Relaxed point defects in SnGe4O9 (C2)

Each is one defect in a periodic cell, named by the atoms that it adds and removes. Nearby atoms may have rearranged, and its site needn't be the most stable one. Unless it was free, the lattice is the bulk crystal's, which may come from another functional.

Mn in place of one Ge atom (Ge19MnO45Sn5, charge +3, atomic moments summing to 2 μB), loosely relaxed in r2SCAN:
70
Lattice="0.254 -5.7523 -8.4345 0.254 5.7523 -8.4345 9.3578 0 -4.1571" pbc="T T T"
O 9.04 -2.008 -17.367
O 5.436 0.945 -17.446
Sn 7.958 -0.087 -16.797
O 6.87 -2.026 -16.234
O 2.965 0.947 -16.245
Ge 5.258 -2.275 -15.516
O 5.079 2.244 -15.228
O 8.703 -3.606 -15.01
O 1.917 -0.985 -14.763
O 9.212 -0.791 -14.734
O 4.887 -0.72 -14.698
Ge 3.316 0.173 -14.709
O 8.781 2.155 -14.408
Ge 8.686 -2.262 -13.891
O 7.028 -1.943 -13.292
O 3.556 1.032 -13.195
Ge 9.503 2.259 -12.719
O 5.867 2.815 -12.651
Ge 5.878 -3.507 -12.623
O 2.282 -2.933 -12.604
Ge 2.263 2.245 -12.639
Sn 9.561 5.66 -12.607
O 9.6 -2.728 -12.485
Sn 6.2 -0.186 -12.539
O 8.269 0.86 -12.26
O 1.05 0.937 -12.133
O 8.464 3.744 -12.051
O 4.873 -1.912 -11.998
Ge 3.275 -2.296 -11.275
Ge 6.892 3.366 -11.327
O 6.732 -3.494 -10.981
O 3.031 2.199 -10.942
Ge 4.835 -5.575 -10.551
O 7.18 -0.635 -10.59
O 3.264 5.032 -10.565
Ge 1.314 0.28 -10.531
Mn 8.632 0.622 -10.49
O 6.235 4.773 -10.498
O 2.821 -0.742 -10.449
O 7.244 2.015 -10.16
O 3.077 -3.506 -10.032
Ge 6.671 -2.193 -9.827
Ge 2.888 3.474 -9.749
O 5.04 -1.919 -9.101
O 1.275 3.728 -9.031
O 1.486 1.001 -8.931
O 8.981 0.865 -8.724
O 7.669 -2.732 -8.504
Ge 3.948 -3.578 -8.411
Sn 3.968 -0.296 -8.398
O 3.945 3.034 -8.414
Ge 7.741 2.259 -8.272
O 6.4 0.99 -7.899
O 2.866 -1.917 -7.717
Ge 8.568 -2.254 -7.092
Ge 1.23 -2.184 -6.997
O 0.646 2.017 -6.667
O 5.086 -0.745 -6.373
O 8.051 -0.781 -6.251
Ge 6.594 0.287 -6.291
O 0.727 -0.625 -6.232
O 4.861 2.202 -5.887
O 1.15 -3.484 -5.843
Ge 4.624 -2.302 -5.548
Ge 1.001 3.363 -5.496
O 3.026 -1.911 -4.828
O 6.84 0.94 -4.688
Sn 1.721 -0.193 -4.269
O 4.331 1.024 -3.637
O 0.871 -1.942 -3.53

Mn in place of one Ge atom (Ge19MnO45Sn5, charge +1, atomic moments summing to 2 μB), relaxed in r2SCAN:
70
Lattice="0.254 -5.7523 -8.4345 0.254 5.7523 -8.4345 9.3578 0 -4.1571" pbc="T T T"
O 8.945 -1.971 -17.448
O 5.406 0.994 -17.382
Sn 7.863 -0.094 -16.787
O 2.865 0.937 -16.384
O 6.796 -1.992 -16.175
Ge 5.191 -2.323 -15.472
Ge 8.946 3.47 -15.443
O 4.899 2.129 -15.174
O 8.678 -3.607 -15.139
O 1.615 -0.722 -14.836
Ge 3.157 0.279 -14.769
O 4.604 -0.821 -14.711
O 9.151 -0.814 -14.677
O 8.742 2.231 -14.234
Ge 8.631 -2.344 -13.931
O 7.03 -1.998 -13.229
O 3.433 0.926 -13.162
O 2.276 -2.698 -12.721
O 5.972 2.944 -12.661
Ge 5.982 -3.487 -12.571
Sn 5.878 -0.105 -12.647
Ge 2.242 2.265 -12.63
O 0.946 1.044 -12.062
O 8.384 1.038 -12.053
O 4.874 -1.989 -11.967
O 8.552 3.816 -11.898
Ge 3.235 -2.274 -11.318
Ge 6.904 3.451 -11.269
O 3.092 2.191 -10.964
O 6.795 -3.557 -10.892
Ge 4.938 -5.504 -10.515
O 7.134 -0.751 -10.498
O 2.744 -0.749 -10.534
Ge 1.248 0.247 -10.53
Ge 8.63 0.248 -10.501
O 3.459 4.974 -10.541
O 6.418 4.978 -10.489
O 3.075 -3.555 -10.138
O 6.779 2.194 -10.069
Ge 2.969 3.447 -9.763
Ge 6.64 -2.275 -9.713
O 5.001 -1.989 -9.063
O 1.323 3.814 -9.13
O 1.487 1.041 -8.979
O 8.924 1.044 -8.968
Ge 3.889 -3.485 -8.461
O 0.259 -2.94 -8.437
Sn 4.007 -0.104 -8.373
Mn 0.257 2.281 -8.437
Ge 7.628 2.265 -8.404
O 3.903 2.942 -8.37
Sn 0.264 5.515 -8.433
O 7.601 -2.699 -8.311
O 6.436 0.925 -7.871
O 2.844 -1.999 -7.8
Ge 1.242 -2.343 -7.1
O 1.125 2.225 -6.793
O 0.727 -0.81 -6.355
O 5.277 -0.823 -6.322
Ge 6.725 0.282 -6.263
O 8.265 -0.717 -6.195
O 1.184 -3.603 -5.89
O 4.97 2.131 -5.857
Ge 4.684 -2.323 -5.56
Ge 0.927 3.468 -5.587
O 3.077 -1.992 -4.858
O 7.003 0.938 -4.645
Sn 2.016 -0.097 -4.239
O 0.929 -1.971 -3.581
O 4.464 0.995 -3.647

Mn in place of one Ge atom (Ge19MnO45Sn5, charge -1, atomic moments summing to 3.9 μB), loosely relaxed in r2SCAN:
70
Lattice="0.254 -5.7523 -8.4345 0.254 5.7523 -8.4345 9.3578 0 -4.1571" pbc="T T T"
O 9.016 -1.954 -17.378
O 5.447 0.98 -17.411
Sn 7.885 -0.062 -16.752
O 2.96 0.981 -16.282
O 6.837 -2.031 -16.185
O 5.109 2.17 -15.19
O 8.791 -3.523 -15.043
O 4.694 -0.874 -14.803
O 1.749 -0.838 -14.816
Ge 3.256 0.163 -14.762
O 9.132 -0.732 -14.706
O 8.711 2.231 -14.371
Ge 8.654 -2.234 -13.879
O 7.019 -1.971 -13.238
O 3.433 0.983 -13.235
O 2.318 -2.808 -12.732
Ge 2.187 2.251 -12.698
Ge 9.511 2.256 -12.703
Ge 5.963 -3.499 -12.56
Sn 6.141 -0.049 -12.469
O 5.831 2.946 -12.525
O 8.293 0.927 -12.26
O 0.951 0.955 -12.152
O 8.49 3.799 -12.039
O 4.879 -2.04 -11.935
Ge 3.254 -2.368 -11.302
Ge 6.939 3.438 -11.259
O 2.986 2.111 -10.988
O 6.871 -3.513 -10.943
Ge 1.295 0.26 -10.58
Ge 4.896 -5.589 -10.497
O 2.726 -0.823 -10.547
O 7.048 -0.651 -10.52
Mn 8.629 0.602 -10.492
O 3.459 4.879 -10.454
O 6.404 4.915 -10.441
O 3.046 -3.583 -10.068
O 7.069 2.134 -10.08
Ge 6.624 -2.205 -9.812
Ge 2.919 3.349 -9.75
O 4.984 -2.014 -9.099
O 1.31 3.722 -9.076
O 1.48 1.03 -9.015
O 8.963 0.929 -8.723
Sn 0.261 5.69 -8.507
Ge 3.951 -3.519 -8.411
O 0.334 -2.706 -8.41
O 7.566 -2.706 -8.416
Sn 3.951 -0.189 -8.412
O 3.946 2.833 -8.411
Ge 7.742 2.256 -8.279
O 6.417 1.026 -7.813
O 2.916 -2.014 -7.726
Ge 8.599 -2.234 -7.101
Ge 4.975 3.348 -7.075
Ge 1.276 -2.206 -7.013
O 0.826 2.135 -6.745
O 5.173 -0.823 -6.277
O 0.852 -0.653 -6.305
O 8.125 -0.729 -6.276
Ge 6.602 0.263 -6.244
O 1.026 -3.514 -5.881
O 4.913 2.11 -5.837
Ge 0.957 3.438 -5.565
Ge 4.642 -2.367 -5.522
O 3.016 -2.041 -4.891
O 6.946 0.955 -4.671
Sn 1.756 -0.051 -4.357
O 0.877 -1.972 -3.585
O 4.464 0.983 -3.589

Mn in place of one Ge atom (Ge19MnO45Sn5, charge -3, atomic moments summing to 3.9 μB), loosely relaxed in r2SCAN:
70
Lattice="0.254 -5.7523 -8.4345 0.254 5.7523 -8.4345 9.3578 0 -4.1571" pbc="T T T"
O 8.818 -1.996 -17.54
O 5.615 0.92 -17.307
Sn 7.769 -0.032 -17.001
O 6.651 -1.885 -16.312
O 3.126 0.929 -16.26
Ge 8.911 3.5 -15.453
Ge 5.128 -2.216 -15.441
O 5.308 2.119 -15.066
O 9.066 -0.877 -14.803
O 1.643 -0.83 -14.713
O 4.549 -0.778 -14.592
Ge 2.955 0.384 -14.588
O 8.62 2.272 -14.263
O 1.76 1.837 -14.195
Ge 8.611 -2.405 -14.006
O 7.073 -2.007 -13.208
O 3.607 0.837 -12.962
Sn 5.748 0.035 -12.788
O 5.866 3.145 -12.748
Ge 6.012 -3.462 -12.584
Ge 9.54 2.284 -12.636
O 2.077 -2.843 -12.531
Ge 2.355 2.189 -12.476
O 8.305 1.042 -12.071
O 4.875 -1.992 -11.999
O 8.474 3.821 -11.968
O 1.069 0.979 -11.94
Ge 6.805 3.583 -11.369
Ge 3.273 -2.429 -11.275
O 6.851 -3.551 -10.915
O 3.228 2.229 -10.851
O 6.352 5.108 -10.561
Ge 4.793 -5.35 -10.483
O 7.153 -0.703 -10.507
Ge 1.226 0.067 -10.466
Ge 8.667 0.262 -10.546
O 2.693 -0.973 -10.367
O 3.42 5.013 -10.432
O 6.546 2.311 -10.193
O 3.45 -3.732 -10.036
Ge 6.743 -2.238 -9.768
Ge 2.92 3.485 -9.683
O 1.237 3.767 -9.156
O 5.168 -2.001 -9.011
O 1.405 0.989 -8.992
O 8.779 1.145 -9.034
O 0.519 -2.997 -8.857
Ge 7.421 2.318 -8.576
O 7.813 -2.747 -8.474
Sn 4.08 -0.159 -8.342
Ge 4.144 -3.546 -8.25
O 3.721 2.99 -8.206
O 6.285 0.917 -8.058
O 3.275 -2.052 -7.457
Mn 1.284 -2.494 -7.144
O 8.043 2.091 -6.796
O 1.038 2.186 -6.808
O 8.175 -0.652 -6.371
O 5.24 -0.646 -6.35
Ge 6.708 0.496 -6.374
O 0.701 -0.81 -6.2
O 5.078 2.145 -5.931
Ge 4.588 -2.19 -5.72
Ge 0.876 3.379 -5.525
O 3.072 -2.004 -4.768
O 6.969 0.931 -4.667
Sn 1.848 -0.222 -4.381
Sn 9.246 -0.057 -4.206
O 4.456 1.048 -3.684
O 0.953 -2.042 -3.515

Mn in place of one Ge atom (Ge19MnO45Sn5, charge -2, atomic moments summing to 4.7 μB), loosely relaxed in r2SCAN:
70
Lattice="0.254 -5.7523 -8.4345 0.254 5.7523 -8.4345 9.3578 0 -4.1571" pbc="T T T"
O 8.862 -1.983 -17.503
O 5.577 0.945 -17.347
Sn 7.763 -0.034 -16.979
O 6.67 -1.883 -16.295
O 3.101 0.927 -16.281
Ge 8.915 3.471 -15.453
Ge 5.132 -2.203 -15.444
O 5.269 2.109 -15.089
O 9.061 -0.879 -14.763
O 1.675 -0.827 -14.67
O 4.571 -0.747 -14.618
Ge 2.975 0.401 -14.598
O 1.777 1.834 -14.195
O 8.653 2.258 -14.242
Ge 8.586 -2.411 -13.983
O 7.033 -2.005 -13.219
O 3.62 0.835 -12.967
Sn 5.735 0.056 -12.798
O 5.9 3.131 -12.773
Ge 5.982 -3.46 -12.605
Ge 9.573 2.284 -12.608
O 2.093 -2.835 -12.533
Ge 2.36 2.185 -12.476
O 4.821 -1.989 -12.011
O 8.333 1.051 -12.043
O 1.076 0.963 -11.94
O 8.503 3.816 -11.943
Ge 6.823 3.57 -11.38
Ge 3.256 -2.414 -11.279
O 6.825 -3.545 -10.941
O 3.233 2.229 -10.857
O 6.364 5.099 -10.571
Ge 4.817 -5.381 -10.512
O 7.143 -0.711 -10.483
Ge 1.208 0.076 -10.455
Ge 8.652 0.248 -10.523
O 2.66 -0.982 -10.403
O 3.425 5.017 -10.441
O 6.565 2.328 -10.175
O 3.366 -3.692 -10.063
Ge 6.735 -2.258 -9.766
Ge 2.937 3.486 -9.691
O 1.262 3.763 -9.143
O 5.145 -2.013 -9.041
O 1.427 0.973 -8.975
O 8.797 1.168 -9.036
O 0.466 -3.024 -8.813
Ge 7.438 2.326 -8.561
O 7.781 -2.778 -8.454
Ge 4.106 -3.531 -8.282
Sn 4.099 -0.154 -8.344
O 3.765 2.992 -8.234
O 6.295 0.928 -8.043
O 3.257 -2.039 -7.485
Mn 1.275 -2.485 -7.132
O 8.059 2.093 -6.788
O 1.101 2.216 -6.787
O 5.246 -0.659 -6.375
O 8.188 -0.673 -6.375
Ge 6.731 0.463 -6.381
O 0.693 -0.812 -6.176
O 5.016 2.17 -5.922
Ge 4.592 -2.2 -5.728
Ge 0.891 3.391 -5.515
O 3.082 -2.005 -4.769
O 6.942 0.933 -4.685
Sn 1.847 -0.224 -4.377
Sn 9.269 -0.058 -4.21
O 4.431 1.055 -3.686
O 0.951 -2.06 -3.524

Mn in place of one Ge atom (Ge19MnO45Sn5, atomic moments summing to 2.9 μB), loosely relaxed in r2SCAN:
70
Lattice="0.254 -5.7523 -8.4345 0.254 5.7523 -8.4345 9.3578 0 -4.1571" pbc="T T T"
O 8.96 -1.989 -17.469
O 5.463 1.005 -17.398
Sn 7.888 -0.097 -16.837
O 2.965 0.974 -16.321
O 6.807 -1.98 -16.187
Ge 5.199 -2.295 -15.48
Ge 8.914 3.429 -15.458
O 5.02 2.177 -15.17
O 8.676 -3.594 -15.142
O 1.731 -0.781 -14.75
O 4.697 -0.768 -14.71
O 9.122 -0.802 -14.719
Ge 3.203 0.263 -14.738
O 8.756 2.177 -14.252
Ge 8.605 -2.322 -13.945
O 6.991 -1.985 -13.265
O 3.484 0.973 -13.159
O 2.228 -2.799 -12.653
O 5.957 2.975 -12.653
Ge 5.924 -3.486 -12.611
Sn 5.886 -0.095 -12.627
Ge 2.249 2.267 -12.625
O 0.972 1.021 -12.083
O 8.385 1.007 -12.051
O 4.843 -1.985 -11.971
O 8.562 3.765 -11.903
Ge 3.221 -2.307 -11.296
Ge 6.932 3.439 -11.275
O 3.104 2.188 -10.963
O 6.779 -3.556 -10.948
Ge 4.939 -5.513 -10.515
O 2.719 -0.771 -10.541
O 7.154 -0.773 -10.486
Ge 1.231 0.243 -10.535
Ge 8.642 0.24 -10.494
O 3.454 4.974 -10.518
O 6.424 4.976 -10.514
O 3.091 -3.555 -10.083
O 6.763 2.192 -10.068
Ge 2.941 3.438 -9.757
Ge 6.65 -2.31 -9.733
O 5.029 -1.986 -9.059
O 1.312 3.766 -9.129
O 1.491 1.004 -8.976
O 8.903 1.031 -8.953
Ge 3.946 -3.485 -8.42
O 0.259 -2.798 -8.438
O 7.646 -2.801 -8.377
Sn 3.99 -0.093 -8.398
Mn 0.261 2.277 -8.436
Ge 7.622 2.269 -8.408
O 3.918 2.975 -8.38
Sn 0.261 5.634 -8.433
O 6.39 0.97 -7.874
O 2.882 -1.984 -7.763
Ge 1.268 -2.321 -7.086
O 1.128 2.186 -6.784
O 0.751 -0.801 -6.311
O 5.184 -0.77 -6.322
O 8.148 -0.781 -6.281
Ge 6.678 0.264 -6.294
O 1.19 -3.592 -5.888
O 4.85 2.178 -5.861
Ge 4.674 -2.295 -5.551
Ge 0.96 3.43 -5.571
O 3.066 -1.98 -4.844
O 6.907 0.974 -4.71
Sn 1.991 -0.099 -4.188
O 0.914 -1.992 -3.562
O 4.409 1.003 -3.633

Mn in place of one Ge atom (Ge19MnO45Sn5, charge +4, atomic moments summing to 2.9 μB), loosely relaxed in r2SCAN:
70
Lattice="0.254 -5.7523 -8.4345 0.254 5.7523 -8.4345 9.3578 0 -4.1571" pbc="T T T"
O 8.908 -1.997 -17.436
O 5.352 1.054 -17.407
Sn 7.849 -0.131 -16.832
O 2.742 0.846 -16.518
O 6.738 -1.993 -16.256
Ge 5.195 -2.329 -15.434
Ge 8.992 3.552 -15.405
O 4.61 2.072 -15.178
O 1.511 -0.601 -14.885
Ge 3.082 0.489 -14.772
O 9.374 -1.015 -14.658
O 4.599 -0.799 -14.672
O 1.761 2.041 -14.341
O 8.775 2.271 -14.252
Ge 8.658 -2.435 -13.904
O 7.095 -1.952 -13.163
O 3.555 0.812 -13.055
O 2.333 -2.497 -12.814
Sn 5.644 -0.213 -12.762
O 6.047 2.844 -12.793
Ge 6.086 -3.499 -12.48
Ge 2.349 2.256 -12.499
O 8.35 1.054 -12.101
O 4.893 -1.982 -11.977
O 1.061 1.007 -12.022
O 8.545 3.895 -11.929
Ge 6.882 3.472 -11.363
Ge 3.214 -2.191 -11.344
O 3.192 2.207 -10.869
O 6.883 -3.498 -10.82
O 6.932 -0.644 -10.563
Ge 8.524 0.223 -10.562
Ge 4.938 -5.517 -10.514
O 2.928 -0.653 -10.476
Ge 1.344 0.215 -10.474
O 3.462 4.976 -10.514
O 6.417 4.982 -10.515
O 2.975 -3.499 -10.212
O 6.691 2.217 -10.165
Ge 6.653 -2.185 -9.693
Ge 3.006 3.46 -9.672
O 1.345 3.878 -9.1
O 4.975 -1.981 -9.047
O 8.81 1.009 -9.011
O 1.52 1.054 -8.94
Ge 3.776 -3.491 -8.559
Ge 7.526 2.258 -8.529
O 0.255 -3.255 -8.435
Mn 0.262 2.287 -8.439
Sn 0.294 5.542 -8.432
Sn 4.241 -0.208 -8.251
O 7.55 -2.462 -8.228
O 3.831 2.842 -8.234
O 6.323 0.811 -7.971
O 2.768 -1.951 -7.873
Ge 1.208 -2.434 -7.124
O 1.084 2.256 -6.777
O 8.116 2.043 -6.691
O 0.483 -1.02 -6.37
O 5.288 -0.812 -6.361
Ge 6.81 0.482 -6.257
O 8.387 -0.588 -6.136
O 5.237 2.077 -5.854
Ge 4.68 -2.336 -5.592
Ge 0.886 3.544 -5.624
O 3.137 -1.994 -4.775
O 7.108 0.859 -4.518
Sn 2.035 -0.129 -4.19
O 0.974 -1.999 -3.589
O 4.506 1.052 -3.619

Mn in place of one Ge atom (Ge19MnO45Sn5, charge +2, atomic moments summing to 1.2 μB), loosely relaxed in r2SCAN:
70
Lattice="0.254 -5.7523 -8.4345 0.254 5.7523 -8.4345 9.3578 0 -4.1571" pbc="T T T"
O 9.068 -1.993 -17.376
O 5.431 0.955 -17.427
Sn 7.907 -0.078 -16.827
O 2.974 0.954 -16.268
O 6.891 -2.025 -16.206
Ge 5.271 -2.274 -15.499
O 5.048 2.186 -15.185
O 8.847 -3.549 -15.035
O 1.933 -0.977 -14.784
O 4.899 -0.714 -14.679
O 9.089 -0.734 -14.719
Ge 3.334 0.196 -14.729
O 8.658 2.205 -14.381
Ge 8.666 -2.249 -13.888
O 7.004 -1.952 -13.286
O 3.522 0.984 -13.169
O 2.313 -2.998 -12.69
Ge 9.465 2.269 -12.731
Ge 5.887 -3.508 -12.625
Ge 2.26 2.243 -12.635
O 5.838 2.75 -12.568
Sn 9.605 5.676 -12.587
O 9.576 -2.707 -12.479
Sn 6.142 -0.197 -12.533
O 8.231 0.872 -12.216
O 0.986 1.006 -12.115
O 4.851 -1.939 -11.984
O 8.439 3.76 -12.041
Ge 3.227 -2.339 -11.312
Ge 6.885 3.354 -11.283
O 6.738 -3.502 -10.978
O 3.061 2.205 -10.948
O 2.688 -0.815 -10.552
O 7.167 -0.644 -10.552
Ge 1.243 0.247 -10.559
O 3.254 5.037 -10.581
Ge 4.82 -5.557 -10.532
Mn 8.63 0.566 -10.491
O 6.221 4.776 -10.476
O 3.102 -3.564 -10.075
O 7.234 2.021 -10.118
Ge 6.633 -2.213 -9.808
Ge 2.878 3.477 -9.76
O 5.021 -1.964 -9.074
O 1.258 3.728 -9.054
O 1.41 1.02 -8.991
O 9.021 0.871 -8.767
O 7.682 -2.706 -8.503
Ge 3.949 -3.511 -8.413
Sn 3.951 -0.15 -8.412
O 3.947 3.151 -8.412
Ge 7.787 2.268 -8.25
O 2.879 -1.964 -7.75
O 6.486 1.017 -7.833
Ge 8.588 -2.247 -7.092
Ge 1.266 -2.21 -7.016
O 0.66 2.023 -6.707
O 5.213 -0.819 -6.272
O 8.169 -0.731 -6.261
O 0.736 -0.639 -6.276
Ge 6.654 0.247 -6.263
O 4.833 2.207 -5.877
O 1.153 -3.499 -5.846
Ge 4.67 -2.343 -5.513
Ge 1.011 3.355 -5.541
O 3.046 -1.94 -4.841
O 6.908 1.008 -4.709
Sn 1.765 -0.199 -4.286
O 4.371 0.981 -3.658
O 0.893 -1.952 -3.537

One interstitial Cu atom (CuGe20O45Sn5, charge +1), loosely relaxed in r2SCAN:
71
Lattice="0.254 -5.7523 -8.4345 0.254 5.7523 -8.4345 9.3578 0 -4.1571" pbc="T T T"
O 8.984 -2.003 -17.443
O 5.444 1.003 -17.395
Sn 7.936 -0.115 -16.811
O 6.783 -2.001 -16.27
O 2.973 1.019 -16.261
Ge 5.207 -2.364 -15.529
O 5.148 2.248 -15.183
O 8.564 -3.613 -15.119
O 1.735 -0.861 -14.796
O 9.169 -0.809 -14.777
Ge 3.206 0.15 -14.762
Cu 6.915 1.688 -14.829
O 4.683 -0.866 -14.738
O 8.657 2.272 -14.34
Ge 8.646 -2.298 -13.959
O 3.45 1.017 -13.265
O 7.061 -1.963 -13.223
O 2.305 -2.845 -12.717
Ge 2.189 2.248 -12.699
Ge 9.572 2.274 -12.65
Sn 6.029 -0.091 -12.583
O 5.85 3.033 -12.617
Ge 6.005 -3.481 -12.545
O 8.338 0.961 -12.155
O 0.942 0.984 -12.133
O 4.898 -2.017 -11.981
O 8.507 3.776 -12.01
Ge 3.272 -2.355 -11.328
Ge 6.908 3.48 -11.291
O 3.037 2.146 -11.018
O 6.881 -3.509 -10.912
O 2.769 -0.807 -10.593
Ge 1.316 0.219 -10.602
Ge 4.917 -5.544 -10.497
O 7.175 -0.7 -10.539
Ge 8.695 0.335 -10.543
O 3.47 4.909 -10.522
O 6.437 4.99 -10.486
O 3.065 -3.573 -10.095
O 6.859 2.167 -10.142
Ge 6.668 -2.223 -9.758
Ge 2.906 3.378 -9.784
O 1.257 3.728 -9.179
O 5.016 -1.982 -9.11
O 1.459 1.027 -9.058
O 8.896 0.989 -8.921
O 0.382 -2.781 -8.528
Ge 3.934 -3.494 -8.45
Sn 4.025 -0.104 -8.411
Ge 7.614 2.256 -8.434
O 3.841 2.898 -8.365
O 7.585 -2.653 -8.326
O 6.373 0.949 -7.945
O 2.947 -2.017 -7.701
Ge 1.28 -2.3 -7.097
Ge 8.668 -2.132 -7.05
O 0.944 2.105 -6.768
O 0.79 -0.733 -6.376
O 5.163 -0.71 -6.321
O 8.129 -0.647 -6.254
Ge 6.605 0.422 -6.278
O 1.002 -3.509 -5.875
O 5.07 2.093 -5.897
Ge 0.963 3.392 -5.57
Ge 4.615 -2.215 -5.549
O 2.987 -1.979 -4.912
O 6.952 0.933 -4.625
Sn 1.964 -0.077 -4.244
Sn 9.247 -0.034 -4.213
O 0.923 -1.944 -3.571
O 4.454 1.03 -3.597

One interstitial Cu atom (CuGe20O45Sn5, charge +3, atomic moments summing to 1.8 μB), loosely relaxed in r2SCAN:
71
Lattice="0.254 -5.7523 -8.4345 0.254 5.7523 -8.4345 9.3578 0 -4.1571" pbc="T T T"
O 8.897 -1.896 -17.495
O 5.236 0.978 -17.41
Sn 7.938 -0.06 -16.69
O 2.739 0.905 -16.504
O 6.806 -1.966 -16.111
Ge 5.145 -2.255 -15.503
Ge 8.944 3.432 -15.485
O 8.82 -3.449 -15.158
O 4.612 2.042 -15.204
O 4.613 -0.714 -14.795
O 1.663 -0.587 -14.826
Ge 3.262 0.493 -14.81
O 9.094 -0.705 -14.609
O 9.066 2.126 -14.276
Ge 1.167 -2.121 -14.025
Ge 8.597 -2.248 -13.872
O 6.948 -2.003 -13.265
O 3.457 0.93 -13.106
Ge 5.859 -3.489 -12.722
O 6.069 2.851 -12.746
O 2.093 -2.565 -12.602
Sn 5.86 -0.091 -12.639
Ge 2.189 2.199 -12.638
O 9.475 -2.878 -12.481
O 0.918 0.921 -12.171
O 4.803 -1.958 -12.034
O 8.611 3.805 -11.962
O 8.413 1.051 -11.919
Ge 3.201 -2.088 -11.31
Ge 6.95 3.439 -11.324
O 6.497 -3.686 -10.922
O 2.899 2.141 -10.911
O 3.607 4.925 -10.653
Ge 5.12 -5.418 -10.583
O 6.51 4.997 -10.595
O 2.69 -0.616 -10.485
Ge 1.159 0.436 -10.487
O 7.225 -0.892 -10.436
Ge 8.658 0.202 -10.399
O 2.839 -3.51 -10.299
O 6.759 2.22 -10.082
Ge 3.014 3.477 -9.786
Ge 6.56 -2.376 -9.7
O 4.875 -2.064 -9.191
O 1.426 3.871 -9.054
O 8.9 1.117 -8.884
O 1.557 0.973 -8.844
Ge 3.727 -3.468 -8.608
Sn 3.799 0.019 -8.492
O 4.034 2.93 -8.492
Ge 7.53 2.353 -8.411
O 7.492 -2.818 -8.254
Ge 0.337 2.263 -8.323
Sn 0.499 5.555 -8.295
O 2.756 -1.98 -7.92
O 6.449 1.002 -7.81
Ge 1.219 -2.27 -7.088
O 1.21 2.332 -6.71
O 5.307 -0.96 -6.401
O 0.818 -0.756 -6.254
Ge 6.71 0.163 -6.299
O 8.269 -0.778 -6.245
O 1.308 -3.608 -5.952
O 4.734 2.211 -5.899
Ge 4.724 -2.409 -5.599
O 3.155 -1.999 -4.828
O 6.892 0.991 -4.762
Sn 2.392 -0.27 -4.082
O 4.351 0.898 -3.759
O 0.916 -2.018 -3.665
Cu 0.86 1.508 -3.223

One interstitial Cu atom (CuGe20O45Sn5, charge -1), loosely relaxed in r2SCAN:
71
Lattice="0.254 -5.7523 -8.4345 0.254 5.7523 -8.4345 9.3578 0 -4.1571" pbc="T T T"
O 8.904 -1.977 -17.445
O 5.568 0.805 -17.131
Sn 7.743 -0.052 -16.811
O 3.021 0.914 -16.157
O 6.78 -1.987 -16.087
Ge 5.134 -2.291 -15.452
Ge 8.911 3.41 -15.486
O 8.739 -3.537 -15.191
O 1.153 -0.314 -15.25
O 5.229 2.204 -15.064
O 4.679 -0.731 -14.728
O 9.09 -0.838 -14.576
Ge 2.927 -0.049 -14.568
O 8.668 2.236 -14.225
Ge 8.536 -2.368 -13.869
O 2.385 -1.537 -13.598
O 3.451 1.026 -13.257
O 6.927 -2.03 -13.196
Ge 5.803 -3.519 -12.652
Sn 5.614 -0.145 -12.647
Ge 2.231 2.235 -12.586
Ge 9.59 2.214 -12.629
O 5.983 3.037 -12.592
O 8.35 0.955 -12.05
O 4.683 -2.107 -11.997
O 1.021 0.954 -12.016
O 8.56 3.706 -11.765
Ge 2.968 -2.57 -11.449
Ge 6.882 3.544 -11.192
O 3.229 2.193 -11.006
O 6.467 -3.689 -10.857
O 2.717 -0.989 -10.463
O 7.231 -0.889 -10.484
Ge 1.267 0.072 -10.524
Ge 8.663 0.204 -10.509
O 3.477 5.004 -10.478
Ge 4.915 -5.263 -10.411
O 6.387 5.074 -10.432
O 3.601 -3.784 -10.02
O 6.607 2.263 -10.034
Ge 2.972 3.405 -9.785
Ge 6.662 -2.36 -9.699
O 1.362 3.744 -9.104
O 1.513 0.988 -9.049
O 8.795 1.058 -8.97
Sn 0.933 -5.499 -8.867
O 5.146 -2.015 -8.86
O 7.806 -2.921 -8.486
Sn 3.945 -0.193 -8.474
O 0.27 -2.885 -8.399
Ge 7.496 2.304 -8.436
O 3.945 2.958 -8.404
Ge 4.088 -3.597 -8.225
O 6.326 1.022 -7.818
O 2.914 -2.111 -7.726
Ge 1.277 -2.322 -7.036
O 1.102 2.259 -6.828
O 8.069 -0.796 -6.429
O 0.829 -0.73 -6.394
Ge 6.64 0.237 -6.277
O 5.114 -0.709 -6.23
Ge 0.6 3.784 -6.085
O 4.707 2.169 -5.86
O 1.058 -3.492 -5.776
Ge 4.711 -2.272 -5.489
O 3.077 -1.99 -4.838
O 6.937 1.102 -4.777
Sn 2.278 -0.166 -4.053
O 4.434 0.779 -3.733
Cu 0.905 1.929 -3.505
O 0.968 -2.027 -3.45
